Relaxed surfaces of TiW2O6 (P21/c)

Miller indices refer to the conventional cell with roughly a = 7.4 Å, b = 4.8 Å, c = 5.5 Å, beta = 98.8°. A slab's termination, or an adsorbate's site, needn't be the most stable one. Unless it was free, the lattice is the bulk crystal's, which may come from another functional.

A (11-1) slab (36 O, 6 Ti and 12 W atoms), relaxed in RPBE:
54
Lattice="7.5027 0 0 -4.1112 7.9233 0 0 0 24.7692" pbc="T T F"
O -1.629 5.357 7.407
O 5.005 2.703 7.605
O 3.733 0.027 7.675
O 6.364 0.516 8.675
Ti 4.388 1.413 8.68
O 2.326 2.244 8.72
O -0.027 3.278 8.849
W -1.07 6.539 8.842
O -2.907 7.397 8.822
W -1.887 4.078 8.917
O 0.807 5.88 8.854
W 2.751 6.484 8.936
O 3.745 4.729 8.957
Ti 0.586 1.359 9.119
W 1.803 4.146 9.096
O 4.956 2.685 10.273
O -0.458 7.917 10.327
O -1.439 5.366 10.466
O 2.793 6.623 10.809
O 0.526 1.366 10.967
O 1.809 4.127 10.983
O 5.546 0.82 12.339
W -0.449 7.894 12.267
W 3.266 7.901 12.343
O 3.025 1.927 12.353
Ti 1.143 2.722 12.385
Ti 4.894 2.722 12.385
O -0.74 3.517 12.416
O 4.242 4.625 12.43
W 2.411 5.467 12.426
O 0.539 6.13 12.408
O -2.365 7.238 12.361
W -1.376 5.474 12.503
O 0.476 1.317 13.786
O 1.76 4.078 13.802
O 2.884 6.745 13.96
O 3.724 0.078 14.303
O -1.368 5.452 14.442
O 4.832 2.76 14.497
W 0.482 1.298 15.673
Ti 1.7 4.086 15.65
O 6.043 0.716 15.812
W 2.926 6.884 15.833
W 4.172 1.366 15.853
O 2.313 2.166 15.92
O 1.081 5.971 15.948
W -0.756 6.829 15.927
O -2.633 7.488 15.916
O -0.041 3.201 16.049
Ti 5.4 4.032 16.089
O 3.425 4.929 16.094
O -1.447 5.418 17.094
O 4.784 2.742 17.164
O 3.915 0.088 17.362

A (11-1) slab with C added as an adsorbate (1 C, 36 O, 6 Ti and 12 W atoms), relaxed in RPBE with the first 36 atoms held:
55
Lattice="7.5027 0 0 3.3915 7.9233 0 0 0 24.7692" pbc="T T F"
O 5.873 5.357 6.157
O 3.733 0.027 6.425
O 5.005 2.703 6.355
O 6.364 0.516 7.425
Ti 4.388 1.413 7.43
O 2.326 2.244 7.47
O 7.475 3.278 7.599
O 8.31 5.88 7.604
W 6.433 6.539 7.592
O 4.596 7.397 7.572
W 5.616 4.078 7.667
O 3.745 4.729 7.707
W 10.254 6.484 7.686
W 1.803 4.146 7.846
Ti 0.586 1.359 7.869
O 4.956 2.685 9.023
O 7.045 7.917 9.077
O 6.064 5.366 9.216
O 10.296 6.623 9.559
O 8.028 1.366 9.717
O 1.809 4.127 9.733
W 7.053 7.894 11.017
O 5.546 0.82 11.089
O 3.025 1.927 11.103
Ti 4.894 2.722 11.135
Ti 8.645 2.722 11.135
O 5.138 7.238 11.111
W 10.769 7.901 11.093
O 6.763 3.517 11.166
O 4.242 4.625 11.18
W 2.411 5.467 11.176
O 8.042 6.13 11.158
W 6.126 5.474 11.253
O 7.979 1.317 12.536
O 1.76 4.078 12.552
O 10.386 6.745 12.71
O 3.746 0.036 13.034
O 4.759 2.822 13.172
O 6.176 5.383 13.179
O 5.955 0.746 14.284
Ti 9.236 4.094 14.404
O 4.889 7.411 14.404
W 4.198 1.404 14.507
W 7.953 1.299 14.639
W 6.646 6.829 14.639
O 2.293 2.191 14.702
O 8.55 5.917 14.726
W 10.364 6.869 14.746
O 7.414 3.239 14.781
Ti 5.534 3.996 14.782
O 3.38 4.922 14.84
O 4.766 2.731 15.817
O 5.998 5.436 15.81
O 3.975 0.059 15.976
C 7.455 0.206 16.163

A (11-1) slab with C added as an adsorbate (1 C, 36 O, 6 Ti and 12 W atoms), relaxed in RPBE with the first 36 atoms held:
55
Lattice="7.5027 0 0 3.3915 7.9233 0 0 0 24.7692" pbc="T T F"
O 5.873 5.357 6.157
O 3.733 0.027 6.425
O 5.005 2.703 6.355
O 6.364 0.516 7.425
Ti 4.388 1.413 7.43
O 2.326 2.244 7.47
O 7.475 3.278 7.599
O 8.31 5.88 7.604
W 6.433 6.539 7.592
O 4.596 7.397 7.572
W 5.616 4.078 7.667
O 3.745 4.729 7.707
W 10.254 6.484 7.686
W 1.803 4.146 7.846
Ti 0.586 1.359 7.869
O 4.956 2.685 9.023
O 7.045 7.917 9.077
O 6.064 5.366 9.216
O 10.296 6.623 9.559
O 8.028 1.366 9.717
O 1.809 4.127 9.733
W 7.053 7.894 11.017
O 5.546 0.82 11.089
O 3.025 1.927 11.103
Ti 4.894 2.722 11.135
Ti 8.645 2.722 11.135
O 5.138 7.238 11.111
W 10.769 7.901 11.093
O 6.763 3.517 11.166
O 4.242 4.625 11.18
W 2.411 5.467 11.176
O 8.042 6.13 11.158
W 6.126 5.474 11.253
O 7.979 1.317 12.536
O 1.76 4.078 12.552
O 10.386 6.745 12.71
O 3.628 0.079 13.095
O 4.71 2.835 13.162
O 5.968 5.522 13.227
O 6.059 0.89 14.048
W 7.997 1.332 14.406
Ti 9.14 4.049 14.393
O 8.43 5.849 14.446
W 4.234 1.367 14.584
W 6.715 6.77 14.71
W 10.247 7.034 14.701
O 2.322 2.16 14.774
Ti 5.072 4.209 14.75
O 7.492 3.17 14.85
O 3.282 5.033 14.939
O 4.745 7.541 14.91
O 4.703 2.782 15.807
O 5.95 5.365 15.817
C 8.431 7.837 15.869
O 7.549 7.235 16.612

A (11-1) slab (36 O, 6 Ti and 12 W atoms), relaxed in RPBE with the first 36 atoms held:
54
Lattice="7.5027 0 0 3.3915 7.9233 0 0 0 24.7692" pbc="T T F"
O 5.873 5.357 6.157
O 3.733 0.027 6.425
O 5.005 2.703 6.355
O 6.364 0.516 7.425
Ti 4.388 1.413 7.43
O 2.326 2.244 7.47
O 7.475 3.278 7.599
O 8.31 5.88 7.604
W 6.433 6.539 7.592
O 4.596 7.397 7.572
W 5.616 4.078 7.667
O 3.745 4.729 7.707
W 10.254 6.484 7.686
W 1.803 4.146 7.846
Ti 0.586 1.359 7.869
O 4.956 2.685 9.023
O 7.045 7.917 9.077
O 6.064 5.366 9.216
O 10.296 6.623 9.559
O 8.028 1.366 9.717
O 1.809 4.127 9.733
W 7.053 7.894 11.017
O 5.546 0.82 11.089
O 3.025 1.927 11.103
Ti 4.894 2.722 11.135
Ti 8.645 2.722 11.135
O 5.138 7.238 11.111
W 10.769 7.901 11.093
O 6.763 3.517 11.166
O 4.242 4.625 11.18
W 2.411 5.467 11.176
O 8.042 6.13 11.158
W 6.126 5.474 11.253
O 7.979 1.317 12.536
O 1.76 4.078 12.552
O 10.386 6.745 12.71
O 3.728 0.078 13.052
O 4.832 2.761 13.244
O 6.135 5.451 13.193
W 7.993 1.297 14.422
Ti 9.195 4.082 14.4
O 6.048 0.716 14.563
W 4.179 1.363 14.601
W 10.436 6.885 14.583
O 2.319 2.166 14.667
O 8.59 5.972 14.699
W 6.756 6.826 14.676
O 4.875 7.488 14.662
O 7.473 3.2 14.801
Ti 5.377 4.044 14.838
O 3.432 4.929 14.845
O 6.059 5.417 15.843
O 4.788 2.741 15.912
O 3.908 0.091 16.114
